Relaxed structures: Pm-3m Sc3InN(100) on Fm-3m Al(100)

2 cells of Sc3InN(100) on 5 of Al(100), with [01-1] along [01-3]; the film is strained by −0.1% and −0.1% in the plane and +0.3% along its normal. The learned potential PET-MAD placed the film on the substrate, for up to three pairs of terminations. DFT then relaxed up to 6 Å on each side of the interface, with the rest of the substrate held and the rest of the film rigid, and the same atoms of each slab alone.

The interface (30 Al, 6 In, 6 N and 18 Sc atoms), relaxed in r2SCAN+rVV10:
60
Lattice="2.8127 5.6254 0 -5.6254 2.8127 0 0 0 38.4" pbc="T T F"
Al -1.409 1.403 7.348
Al -4.221 4.216 7.348
Al -1.409 4.216 7.348
Al 1.404 4.216 7.348
Al -1.409 7.028 7.348
Al -2.815 2.811 9.377
Al -0.002 2.811 9.377
Al -2.815 5.624 9.377
Al -0.003 5.624 9.377
Al 2.81 5.624 9.377
Al -1.407 1.406 11.391
Al -4.219 4.219 11.391
Al -1.407 4.219 11.391
Al 1.406 4.219 11.391
Al -1.407 7.031 11.391
Al -5.611 2.824 13.386
Al -2.825 2.802 13.386
Al -0.01 2.826 13.386
Al -2.812 5.625 13.398
Al 0.012 5.612 13.386
Al -1.404 1.407 15.383
Al -4.198 4.238 15.398
Al -1.424 4.237 15.399
Al 1.428 4.201 15.397
Al -1.422 7.012 15.398
Al -2.853 2.847 17.339
Al 0.04 2.856 17.338
Al -0.029 5.582 17.337
Al -2.767 8.403 17.336
Al -2.806 5.625 17.851
Sc 0.815 1.638 19.774
Sc -1.633 3.617 19.775
Sc 1.649 4.818 19.776
Sc -0.797 6.794 19.777
N -2.804 5.623 19.902
N -1.398 1.404 20.127
Sc -2.805 5.623 22.092
Sc -1.397 1.405 22.177
In -4.21 2.811 22.241
In 0.009 4.218 22.241
N -1.398 1.404 24.404
Sc 0.711 2.109 24.405
Sc -2.099 3.514 24.404
Sc 2.12 4.92 24.404
N -2.804 5.623 24.404
Sc -0.695 6.328 24.405
Sc -1.395 1.406 26.628
In -4.208 2.809 26.592
In 0.011 4.215 26.592
Sc -2.802 5.625 26.628
N -1.397 1.401 28.841
N -2.803 5.62 28.841
Sc 0.713 2.105 28.856
Sc -2.097 3.512 28.854
Sc 2.122 4.919 28.854
Sc -0.694 6.324 28.856
In -4.209 2.808 30.939
In 0.01 4.215 30.939
Sc -1.397 1.405 31.025
Sc -2.803 5.624 31.025

The strained slab of Pm-3m Sc3InN(100) alone (6 In, 6 N and 18 Sc atoms), relaxed in r2SCAN+rVV10:
30
Lattice="2.8127 5.6254 0 -5.6254 2.8127 0 0 0 25.6" pbc="T T F"
Sc 0.712 2.104 7.231
Sc -2.103 3.517 7.234
Sc 2.113 4.92 7.234
Sc -0.694 6.328 7.229
N -1.399 1.4 7.339
N -2.805 5.619 7.34
Sc -1.397 1.408 9.525
In -4.207 2.811 9.498
In 0.012 4.216 9.497
Sc -2.802 5.628 9.526
N -1.397 1.405 11.751
Sc 0.712 2.11 11.752
Sc -2.098 3.515 11.751
Sc 2.121 4.922 11.751
N -2.803 5.624 11.751
Sc -0.695 6.329 11.752
In -4.207 2.81 13.938
In 0.012 4.216 13.938
Sc -1.395 1.407 13.975
Sc -2.801 5.626 13.975
N -1.396 1.402 16.187
Sc 0.713 2.107 16.203
Sc -2.096 3.514 16.201
Sc 2.123 4.92 16.201
N -2.802 5.621 16.187
Sc -0.693 6.326 16.203
In -4.208 2.809 18.285
In 0.011 4.216 18.285
Sc -1.396 1.406 18.371
Sc -2.802 5.625 18.371

The interface (30 Al, 6 In, 6 N and 18 Sc atoms), relaxed in r2SCAN+rVV10:
60
Lattice="2.8127 5.6254 0 -5.6254 2.8127 0 0 0 38.4" pbc="T T F"
Al -1.409 1.403 7.356
Al -4.221 4.216 7.356
Al -1.409 4.216 7.356
Al 1.404 4.216 7.356
Al -1.409 7.028 7.356
Al -2.815 2.811 9.386
Al -0.002 2.811 9.386
Al -2.815 5.624 9.386
Al -0.003 5.624 9.386
Al 2.81 5.624 9.386
Al -1.407 1.406 11.399
Al -4.219 4.219 11.399
Al -1.407 4.219 11.399
Al 1.406 4.219 11.399
Al -1.407 7.031 11.399
Al -0.01 0.008 13.365
Al -2.818 2.806 13.365
Al 0.005 2.826 13.365
Al -2.802 5.623 13.365
Al 0 5.628 13.391
Al -1.363 1.448 15.341
Al -4.218 4.225 15.346
Al -1.449 4.189 15.344
Al 1.442 4.182 15.342
Al -1.441 7.081 15.343
Al 0.001 5.634 17.05
Al -0.045 0.039 17.405
Al -2.84 2.775 17.41
Al 0.029 2.867 17.404
Al -2.765 5.609 17.408
Sc -4.218 4.245 19.729
Sc 0.004 5.662 19.846
In -1.401 2.846 19.943
In -2.812 7.061 19.943
Sc -0.69 0.722 22.057
Sc -3.499 2.153 22.057
Sc 0.692 3.539 22.056
N -4.216 4.252 22.058
Sc -2.117 4.969 22.056
N 0.003 5.658 22.069
In -1.403 2.847 24.287
Sc -4.216 4.253 24.27
Sc 0.003 5.659 24.273
In -2.809 7.065 24.287
Sc -0.701 0.738 26.501
Sc -3.511 2.143 26.5
Sc 0.708 3.55 26.5
N -4.216 4.253 26.5
Sc -2.107 4.957 26.501
N 0.003 5.659 26.5
In -1.399 2.844 28.749
Sc -4.214 4.254 28.724
Sc 0.005 5.661 28.724
In -2.806 7.063 28.749
N -4.215 4.247 30.909
N 0.004 5.653 30.909
Sc -0.701 0.732 31.018
Sc -3.515 2.141 31.017
Sc 0.703 3.548 31.017
Sc -2.108 4.951 31.018

The strained slab of Pm-3m Sc3InN(100) alone (6 In, 6 N and 18 Sc atoms), relaxed in r2SCAN+rVV10:
30
Lattice="2.8127 5.6254 0 -5.6254 2.8127 0 0 0 25.6" pbc="T T F"
Sc -4.215 4.264 7.203
Sc 0.004 5.67 7.203
In -1.403 2.857 7.302
In -2.809 7.076 7.302
Sc -0.7 0.748 9.38
Sc -3.512 2.154 9.381
Sc 0.707 3.561 9.381
N -4.215 4.264 9.396
Sc -2.106 4.967 9.38
N 0.004 5.67 9.396
In -1.403 2.858 11.641
Sc -4.216 4.264 11.619
Sc 0.003 5.671 11.619
In -2.809 7.077 11.641
Sc -0.701 0.75 13.852
Sc -3.511 2.155 13.851
Sc 0.708 3.561 13.851
N -4.216 4.264 13.851
Sc -2.107 4.969 13.852
N 0.003 5.671 13.851
In -1.399 2.856 16.101
Sc -4.214 4.266 16.075
Sc 0.005 5.672 16.075
In -2.805 7.075 16.101
N -4.215 4.259 18.26
N 0.004 5.665 18.26
Sc -0.701 0.744 18.369
Sc -3.515 2.153 18.368
Sc 0.703 3.559 18.368
Sc -2.108 4.963 18.369
